Relaxed structures: amorphous Bi70Nb14Ta9Ti7 oxide

A learned potential made each cell by melting and quenching, and DFT then relaxed it at 0 K.

A cell of the glass, with its volume free (Bi26Nb5O65Ta3Ti3), relaxed in r2SCAN+rVV10:
102
Lattice="11.8869 0 0 0 11.8869 0 0 0 11.8869" pbc="T T T"
O 1.47 3.231 0.018
O 9.545 6.855 0.002
O 1.992 6.137 0.239
O 3.506 1.007 0.289
O 7.833 1.225 0.423
Bi 11.667 5.473 0.416
O 4.701 6.761 0.566
O 7.906 8.677 0.666
O 5.668 2.957 0.842
Nb 9.891 8.636 0.882
O 9.452 10.677 0.969
Bi 1.4 0.342 1.075
O 10.271 3.661 1.17
O 11.71 7.603 1.206
O 2.417 8.375 1.757
Nb 3.526 6.773 1.933
O 5.742 11.402 1.904
O 10.894 1.306 2.014
Bi 4.623 1.311 2.096
O 3.175 4.816 2.134
O 0.303 10.542 2.383
O 0.151 4.917 2.454
Ti 11.389 3.051 2.619
O 2.844 11.879 2.701
O 9.927 8.725 2.764
Bi 10.29 11.306 2.967
O 1.305 2.775 3.17
Bi 0.699 8.352 3.196
O 4.652 7.073 3.449
Nb 1.848 4.549 3.715
O 2.017 6.545 3.657
Bi 8.078 2.771 3.87
O 6.587 1.14 3.954
Bi 6.318 10.991 3.981
O 10.518 3.267 4.175
O 6.174 3.701 4.416
O 2.499 9.142 4.423
O 8.662 5.053 4.581
Bi 6.527 5.735 4.596
Bi 2.277 11.299 4.642
Bi 8.861 8.025 4.86
O 11.528 11.796 4.914
O 3.283 4.299 4.963
O 4.446 11.417 5.027
O 0.549 4.789 5.108
Ti 10.529 5.053 5.19
Bi 4.374 2.441 5.28
O 10.583 6.918 5.343
Bi 3.375 7.461 5.339
O 9.56 9.939 5.341
O 8.725 1.99 5.732
O 2.409 1.604 6.082
O 4.852 8.916 6.274
O 0.293 9.18 6.257
Nb 11.018 10.698 6.345
O 6.641 11.389 6.416
Bi 10.933 2.158 6.582
O 5.937 5.7 6.602
O 10.402 4.406 6.848
O 7.906 8.015 6.878
Ta 5.018 10.636 7.023
O 9.824 0.061 7.249
O 4.8 3.004 7.245
O 1.922 6.841 7.228
O 0.622 11.686 7.514
Bi 7.923 1.331 7.582
Bi 2.392 4.772 7.61
Ti 2.005 0.953 7.714
O 3.517 11.598 7.718
O 7.461 3.533 7.772
Bi 0.021 7.731 7.792
Bi 6.15 7.494 8.036
O 0.781 2.5 8.127
O 10.391 9.538 8.145
Ta 5.726 4.342 8.306
O 9.711 2.313 8.417
Bi 8.253 9.94 8.374
O 4.187 5.491 8.523
O 5.688 10.067 8.654
Bi 9.168 4.35 8.892
O 6.923 5.712 9.132
O 0.912 9.013 9.249
O 2.554 1.423 9.528
O 1.889 4.454 9.688
O 7.643 8.274 9.713
Bi 11.379 10.762 9.76
O 5.523 3.45 9.968
Nb 0.801 2.738 10.106
O 8.953 11.1 10.127
O 11.061 3.665 10.286
Bi 3.795 11.764 10.374
O 5.898 0.784 10.482
O 8.204 3.302 10.683
O 0.094 1.142 10.843
Ta 6.569 2.379 11.239
Bi 7.428 6.941 11.355
O 11.147 9.309 11.398
Bi 1.404 8.553 11.496
O 1.865 10.715 11.462
Bi 3.208 4.484 11.582
Bi 9.89 2.033 11.698
Bi 7.542 10.961 11.818

A cell of the glass, with its volume free (Bi25Nb5O64Ta4Ti2), relaxed in r2SCAN+rVV10:
100
Lattice="11.7371 0 0 0 11.7371 0 0 0 11.7371" pbc="T T T"
Bi 4.603 5.595 0.176
O 6.642 6.245 0.331
Bi 11.227 5.788 0.684
O 1.324 9.592 0.844
O 6.673 1.146 0.882
O 3.943 7.555 1.035
Bi 3.337 10.332 0.983
Bi 0.489 0.897 1.12
O 4.297 2.122 1.216
O 8.958 4.399 1.187
Bi 10.631 9.304 1.762
O 1.385 6.451 1.878
O 10.295 7.001 2.081
O 1.731 2.621 2.306
O 3.776 5.094 2.319
O 6.388 3.904 2.508
Ta 3.015 6.927 2.592
Bi 6.823 7.904 2.604
Ti 3.25 1.778 2.684
O 2.804 0.008 2.766
O 8.512 2.215 2.755
Nb 8.285 4.29 2.911
O 11.02 2.153 2.971
O 8.852 8.93 2.983
O 10.861 11.227 2.963
Bi 6.519 1.515 3.099
O 7.854 6.162 3.256
O 2.837 8.772 3.314
Bi 0.349 3.947 3.407
O 5.046 6.957 3.53
O 8.031 11.559 3.471
O 11.575 8.73 3.611
Nb 9.749 0.863 3.665
O 9.848 4.509 4.041
O 4.125 2.373 4.147
Bi 5.046 4.6 4.126
Bi 9.8 7.283 4.135
Bi 1.403 9.986 4.289
O 2.692 6.201 4.53
O 6.975 8.421 4.688
O 7.26 3.47 4.8
O 0.004 6.128 5.058
O 9.707 1.018 5.446
O 6.695 0.854 5.531
O 0.602 3.367 5.459
Bi 5.058 7.995 5.548
O 5.429 10.357 5.453
Bi 7.583 10.531 5.459
O 6.016 5.968 6.019
Nb 1.639 6.741 5.966
O 1.5 8.576 5.969
Bi 4.586 0.551 6.168
Bi 10.632 4.731 6.384
O 1.866 0.786 6.53
Bi 7.679 2.474 6.617
O 8.948 6.512 6.894
Ta 1.328 2.424 7.074
O 5.576 2.352 7.207
O 3.079 6.489 7.269
O 2.846 3.439 7.371
O 0.611 5.738 7.434
Nb 7.203 6.323 7.468
O 6.196 8.028 7.542
O 11.239 2.989 7.722
O 7.632 11.279 7.925
O 7.101 4.512 8.104
O 4.883 11.43 8.2
Bi 4.815 3.739 8.548
Bi 4.363 8.531 8.894
Bi 2.22 5.725 9.048
O 1.183 1.927 9.076
O 1.493 7.662 9.306
Nb 6.484 11.376 9.322
Bi 10.733 7.112 9.386
O 7.419 6.722 9.477
Bi 10.12 10.975 9.506
O 9.448 8.927 9.618
Bi 2.877 0.288 9.651
O 9.654 2.123 9.757
Ta 11.345 2.922 9.76
O 4.253 6.631 9.841
O 0.382 10.128 9.807
O 3.954 2.216 9.887
O 11.32 4.798 9.905
O 6.095 9.457 9.908
O 6.798 1.451 9.963
O 3.079 9.566 10.527
Ti 1.299 8.962 10.748
O 8.131 11.095 10.658
Bi 7.885 4.926 10.844
O 4.819 0.015 10.861
Bi 7.75 8.335 10.852
O 5.799 3.702 10.951
O 9.447 6.491 11.097
O 11.703 7.605 11.304
Ta 5.329 1.841 11.381
Bi 8.706 1.25 11.61
O 0.048 2.565 11.563
O 10.52 11.64 11.574
O 2.309 0.33 11.727

A cell of the glass, with its volume free (Bi26Nb5O65Ta3Ti3), relaxed in r2SCAN+rVV10:
102
Lattice="11.8183 0 0 0 11.8183 0 0 0 11.8183" pbc="T T T"
Bi 5.241 9.795 0.049
Ta 7.222 0.718 0.144
O 6.698 6.001 0.217
Bi 8.322 7.776 0.281
O 3.937 4.936 0.416
O 11.11 0.312 0.456
Ta 4.873 6.435 0.86
O 0.985 4.081 1.09
Bi 10.252 2.378 1.232
O 6.373 11.307 1.337
O 8.752 4.227 1.389
O 8.461 1.297 1.491
O 11.698 6.925 1.526
O 6.089 8.246 1.473
O 3.322 7.542 1.622
O 1.759 0.22 1.762
O 10.379 9.676 1.808
Nb 0.283 10.976 1.778
O 4.08 10.254 2.087
Ti 0.374 5.316 2.234
Bi 2.67 2.394 2.267
O 4.598 1.364 2.418
O 5.487 5.886 2.679
O 8.969 7.103 2.72
Ti 9.057 5.248 2.839
Ti 3.12 8.923 2.777
O 1.281 9.468 2.812
O 10.758 4.72 3.249
Bi 10.824 8.258 3.233
Nb 5.136 11.636 3.288
O 11.269 11.798 3.318
O 3.774 3.907 3.42
Bi 5.979 3.843 3.512
Bi 6.435 7.958 3.592
O 1.356 5.736 3.664
O 6.597 10.162 3.761
Bi 8.413 11.349 3.985
O 4.273 8.326 4.084
O 1.759 1.989 4.167
O 8.01 4.819 4.204
O 6.394 0.859 4.392
Bi 3.492 5.745 4.455
O 3.838 11.331 4.52
Bi 1.116 0.103 4.725
O 9.409 9.495 4.765
O 5.437 5.007 5.186
Bi 0.337 5.426 5.769
O 8.242 0.027 6.063
O 2.344 4.681 6.057
O 7.29 2.964 6.178
O 9.77 6.893 6.25
O 7.124 8.368 6.214
O 1.193 7.31 6.304
O 0.198 1.079 6.377
Nb 8.941 8.546 6.392
Ta 6.664 1.231 6.482
Bi 8.745 4.577 6.487
O 4.819 1.901 6.688
Bi 4.925 8.803 6.75
O 11.746 9.936 6.733
Bi 3.562 0.139 6.9
O 5.533 11.163 6.998
O 2.827 9.659 7.342
Bi 1.937 3.005 7.433
Bi 5.335 4.672 7.377
O 7.249 5.657 7.366
Nb 1.167 8.803 7.429
Bi 10.545 0.131 7.523
O 0.254 4.288 7.728
O 4.675 6.748 7.729
O 9.209 9.188 8.082
O 7.053 1.189 8.313
O 10.305 2.146 8.255
O 9.416 4.582 8.731
O 5.492 9.174 8.772
O 3.297 3.847 8.881
O 3.135 0.727 8.981
Bi 7.071 10.838 9.017
O 0.756 8.266 9.149
Bi 10.313 6.728 9.195
O 11.771 11.597 9.349
Nb 10.853 3.48 9.406
Bi 6.049 7.18 9.459
O 5.884 4.431 9.675
Bi 4.89 2.303 9.837
O 0.887 2.648 9.805
O 11.518 5.273 10.248
O 8.516 6.504 10.346
Bi 1.692 0.75 10.533
O 5.843 11.731 10.587
O 8.501 0.059 10.75
Bi 2.234 4.334 10.832
Bi 10.487 10.607 10.804
Bi 7.704 4.387 10.874
O 7.146 9.149 10.886
O 10.042 2.836 11.006
O 4.588 7.484 11.036
O 10.563 8.05 10.979
O 3.178 2.416 11.295
Bi 0.799 7.839 11.434
O 6.471 2.405 11.571
O 0.677 9.95 11.807

A cell of the glass, with its volume free (Bi25Nb6O64Ta3Ti2), relaxed in r2SCAN+rVV10:
100
Lattice="11.6734 0 0 0 11.6734 0 0 0 11.6734" pbc="T T T"
Bi 4.374 2.798 0.055
Nb 10.38 1.312 0.22
Bi 11.592 4.761 0.24
O 2.072 4.445 0.335
O 9.02 7.543 0.339
O 6.67 10.212 0.288
O 8.698 0.607 0.66
O 5.909 1.495 0.725
O 1.426 6.962 0.704
Nb 3.083 5.986 0.953
O 3.216 10.965 1.013
Bi 7.876 3.596 1.143
O 10.249 2.999 1.165
O 11.494 0.353 1.29
Bi 4.917 9.47 1.449
O 6.517 5.226 1.56
Bi 0.941 8.827 1.706
O 6.801 7.883 1.821
Bi 8.577 9.188 1.789
O 3.08 2.046 1.896
O 3.632 7.624 2.093
Ti 3.162 0.296 2.497
O 9.104 4.75 2.515
O 3.372 5.216 2.621
O 10.724 8.554 2.583
O 0.189 4.65 2.743
Ti 10.236 3.364 3.226
O 9.285 1.824 3.318
Bi 2.03 3.485 3.365
Bi 7.322 6.296 3.357
O 0.174 2.275 3.461
O 1.745 11.481 3.504
O 4.607 11.566 3.535
Bi 11.341 0.29 3.659
O 1.449 7.341 3.657
O 8.335 8.413 3.869
Bi 7.188 1.302 3.981
Bi 11.208 6.371 4.037
Ta 3.407 7.07 3.98
O 5.29 6.374 4.128
O 7.049 3.456 4.476
O 3.788 8.688 4.679
O 8.131 11.05 4.871
O 9.87 4.008 4.997
Bi 9.769 9.305 5.119
O 3.061 5.615 5.335
O 2.242 2.914 5.588
Bi 4.378 10.825 5.629
Bi 5.27 4.815 5.705
O 0.504 5.368 5.711
O 0.163 0.644 5.868
O 5.957 0.767 5.863
O 8.33 1.725 5.964
Nb 8.318 3.653 6.026
O 7.475 5.433 5.986
O 10.231 7.39 5.987
Nb 7.542 11.415 6.684
O 3.131 0.626 6.808
Nb 1.486 1.527 6.775
Nb 1.91 4.711 6.751
O 5.186 6.588 6.908
O 8.765 9.704 6.98
O 6.104 10.3 7.222
O 6.714 3.26 7.501
O 0.817 3.313 7.588
O 3.776 4.009 7.633
Bi 7.246 7.363 7.585
Bi 10.841 6.389 7.843
O 9.076 4.1 7.905
Bi 4.836 2.201 8.119
O 1.874 5.99 8.101
O 8.475 0.283 8.231
O 3.409 8.347 8.452
Bi 10.243 10.567 8.486
O 1.038 0.974 8.571
O 11.446 8.416 8.637
Bi 10.594 2.294 8.83
Bi 4.285 6.337 8.793
O 6.798 5.635 8.942
O 9.086 7.132 8.955
Ta 7.566 3.892 9.247
O 5.95 7.989 9.232
Bi 4.668 9.699 9.507
Bi 1.599 8.211 9.849
O 2.255 10.278 9.772
O 5.903 3.058 9.913
O 9.207 9.619 10.015
O 8.709 2.523 10.116
O 10.664 0.443 10.195
O 3.645 1.49 10.165
O 11.192 6.339 10.271
Ta 10.067 7.951 10.504
Bi 1.761 0.464 10.575
O 11.519 2.828 10.694
Bi 7.067 0.365 10.992
O 7.983 4.806 11.034
O 4.256 8.59 11.298
O 4.507 5.778 11.435
O 11.544 8.93 11.363
Bi 6.662 6.624 11.483

A cell of the glass, with its volume free (Bi26Nb5O65Ta3Ti3), relaxed in r2SCAN+rVV10:
102
Lattice="11.7375 0 0 0 11.7375 0 0 0 11.7375" pbc="T T T"
Ta 0.969 8.946 0.214
O 6.57 0.067 0.444
O 10.566 8.734 0.535
O 8.884 4.525 0.574
Bi 4.515 10.848 0.564
O 2.786 5.447 0.733
O 2.859 1.596 0.819
Ta 10.666 3.778 0.816
Ti 1.086 5.866 0.757
O 9.346 11.445 0.778
Bi 9.257 7.104 0.957
Bi 7.533 1.791 1.232
O 0.338 10.564 1.17
Bi 4.602 7.049 1.372
O 0.77 3.725 1.636
O 10.945 5.863 1.586
O 1.411 7.664 1.775
O 5.418 9.203 1.819
Bi 3.825 3.235 1.938
Ta 10.167 10.188 1.95
O 5.913 5.474 2.169
O 5.605 1.919 2.361
O 8.57 9.251 2.359
O 10.051 3.168 2.596
Bi 0.7 2.282 3.249
O 11.158 8.754 3.175
O 2.802 2.16 3.482
Bi 8.95 4.939 3.469
O 10.376 11.219 3.548
O 7.862 1.056 3.729
Nb 0.891 7.563 3.696
Bi 6.458 9.121 3.655
O 1.202 5.769 3.792
O 5.123 7.321 3.836
Nb 5.733 5.465 4.107
O 4.322 4.334 4.151
O 7.156 4.033 4.264
Bi 6.001 1.616 4.476
O 5.641 11.11 4.646
O 7.767 6.806 4.653
Bi 9.688 1.095 4.801
O 2.151 8.36 4.77
O 0.794 3.587 4.951
Bi 9.859 9.098 4.999
O 10.043 4.527 5.159
O 11.283 7.053 5.159
Nb 0.2 5.25 5.661
Bi 1.884 10.988 5.664
O 0.933 1.235 5.789
Bi 2.886 2.712 5.918
O 11.549 9.841 5.968
O 5.788 5.835 6.123
O 9.071 11.202 6.083
O 3.675 0.656 6.296
O 6.248 8.672 6.35
Nb 7.445 7.276 6.477
O 1.73 5.673 6.668
Bi 3.07 7.593 6.736
Bi 5.322 10.921 6.778
O 9.108 8.014 6.874
O 3.4 9.796 6.863
O 6.878 0.986 7.143
O 9.537 1.895 7.172
Bi 9.057 3.98 7.273
O 11.133 4.708 7.414
O 4.309 3.85 7.465
Nb 8.451 0.13 7.837
Ti 5.804 4.911 7.773
O 1.11 11.14 7.772
Bi 0.233 1.522 7.891
O 1.952 2.85 7.931
O 7.413 6.128 8.031
O 1.467 8.364 8.004
Bi 11.299 9.49 8.092
O 7.688 10.283 8.375
O 6.891 3.579 8.557
Bi 2.877 4.56 8.937
O 10.228 11.537 8.88
O 3.837 8.036 9.017
O 4.994 5.709 9.139
Bi 2.7 9.889 9.174
O 9.455 4.316 9.43
Bi 5.917 1.885 9.526
Bi 10.947 5.926 9.543
Bi 5.841 7.872 9.613
O 7.831 0.772 9.779
O 1.119 1.244 10.103
O 0.59 9.781 10.24
O 3.925 0.307 10.348
O 3.72 3.119 10.26
Bi 7.624 4.885 10.55
O 9.227 6.76 10.605
O 5.602 9.887 10.648
Ti 2.784 1.628 10.78
Bi 7.705 10.586 10.805
Bi 11.133 0.197 10.979
O 0.073 4.696 11.117
O 0.806 7.149 11.132
O 6.622 2.901 11.303
O 6.023 6.985 11.52
O 10.459 2.187 11.647
O 2.803 9.334 11.711

A cell of the glass, with its volume free (Bi25Nb5O64Ta4Ti2), relaxed in r2SCAN+rVV10:
100
Lattice="11.6113 0 0 0 11.6113 0 0 0 11.6113" pbc="T T T"
O 7.444 6.158 0.395
O 7.452 0.714 0.514
O 4.6 7.502 0.528
O 1.958 5.124 0.64
Bi 3.455 3.489 0.814
O 4.367 10.71 0.845
O 6.986 9.123 0.871
Nb 5.67 6.053 0.974
O 0.976 2.203 1.084
O 9.437 3.32 1.231
Nb 5.782 0.764 1.363
Bi 11.462 3.983 1.575
O 9.305 10.269 1.589
Nb 2.218 11.134 1.704
O 5.875 2.385 2.137
Bi 8.34 8.079 2.122
O 2.56 9.342 2.119
Bi 4.985 8.933 2.185
Bi 10.253 0.522 2.291
O 4.674 5.028 2.373
O 0.547 11.216 2.466
O 3.276 0.719 2.648
O 6.417 7.008 2.65
Bi 7.614 3.904 2.668
O 6.047 11.131 2.763
Bi 1.906 7.107 2.943
O 11.353 2.751 3.579
O 9.346 4.936 3.669
O 3.767 7.563 3.698
O 8.558 2.366 3.777
O 7.853 9.038 3.996
Bi 2.291 2.733 4.082
O 2.285 5.227 4.06
O 9.96 11.342 4.282
Bi 7.608 11.289 4.359
Bi 4.496 5.506 4.462
Ti 9.983 3.302 4.611
O 6.433 3.999 4.603
O 5.212 1.224 4.797
O 0.955 7.713 4.785
Bi 3.879 11.096 4.906
Bi 9.913 6.637 5.034
O 2.435 1.027 5.411
O 3.934 3.466 5.378
O 5.992 10.291 5.481
Bi 6.578 8.141 5.649
Nb 5.953 2.599 5.775
O 10.666 4.821 5.799
Bi 11.222 0.134 5.982
O 1.224 3.109 5.952
O 9.988 2.215 6.098
O 8.104 6.369 6.064
O 7.271 1.21 6.303
O 11.033 9.606 6.339
O 2.058 10.014 6.312
Bi 1.085 5.142 6.468
Ta 1.097 8.383 6.555
O 7.756 3.629 6.943
O 8.001 9.2 6.862
O 11.088 7.256 7.063
O 4.037 11.352 7.087
O 2.659 7.38 7.165
Bi 2.723 2.119 7.34
O 5.743 5.968 7.416
O 9.577 0.071 7.546
O 5.113 2.738 7.511
O 5.352 8.827 7.532
Nb 8.81 1.813 7.634
Ta 7.476 5.355 7.707
Bi 6.182 10.83 7.687
O 1.195 0.391 7.991
Bi 9.779 8.885 7.967
Ti 2.418 10.714 8.1
O 1.304 4.41 8.476
O 0.953 9.17 8.52
O 8.654 6.645 8.627
Bi 4.289 7.373 8.62
O 9.855 2.654 8.922
O 7.383 1.566 9.028
O 3.342 0.607 9.224
O 7.19 4.526 9.42
Bi 5.722 2.914 9.597
O 3.22 9.597 9.618
O 2.453 6.676 9.975
O 5.764 10.66 9.988
Ta 1.394 5.008 10.3
O 11.585 6.524 10.332
O 2.656 3.434 10.396
Bi 1.234 8.338 10.474
Bi 0.693 1.674 10.604
Bi 9.322 6.227 10.629
Ta 4.079 11.137 10.573
Bi 8.857 2.372 10.921
O 11.478 3.903 10.909
O 9.425 8.282 11.036
O 10.326 0.866 11.222
Bi 8.363 10.247 11.29
O 4.674 1.345 11.409
O 1.997 11.418 11.431
O 5.072 4.592 11.452
